Relaxed surfaces of MnTaO4 (Cmmm)

Miller indices refer to the conventional cell with roughly a = 6.9 Å, b = 6.4 Å, c = 3.0 Å. A slab's termination, or an adsorbate's site, needn't be the most stable one. Unless it was free, the lattice is the bulk crystal's, which may come from another functional.

A (100) slab (6 Mn, 24 O and 6 Ta atoms), relaxed in r2SCAN:
36
Lattice="5.9647 0 0 2.9823 6.48 0 0 0 24.5089" pbc="T T F"
O 2.982 3.241 7.491
O 5.965 3.241 7.491
O 1.491 1.21 8.706
O 4.474 1.21 8.706
Ta 1.491 3.24 8.707
Ta 4.474 3.24 8.707
O 4.474 5.27 8.707
O 7.456 5.27 8.707
Mn 0 0 8.844
Mn 2.982 0 8.844
O 2.982 3.239 10.058
O 5.965 3.239 10.059
O 0 -0.001 10.956
O 2.982 -0.001 10.956
O 1.491 1.985 12.255
O 4.473 1.985 12.255
Mn 2.982 3.238 12.254
Mn 5.965 3.238 12.254
O 4.473 4.491 12.254
O 7.456 4.491 12.254
Ta 4.474 6.478 12.254
Ta 7.456 6.478 12.254
O 2.982 6.477 13.553
O 5.965 6.477 13.553
O 2.982 3.237 14.45
O 5.965 3.237 14.45
Mn 2.982 6.477 15.665
Mn 5.965 6.477 15.665
O 1.491 1.207 15.802
O 4.474 1.207 15.802
Ta 1.491 3.237 15.801
Ta 4.474 3.237 15.801
O 4.474 5.267 15.803
O 7.456 5.267 15.803
O 2.982 3.235 17.018
O 5.965 3.235 17.018
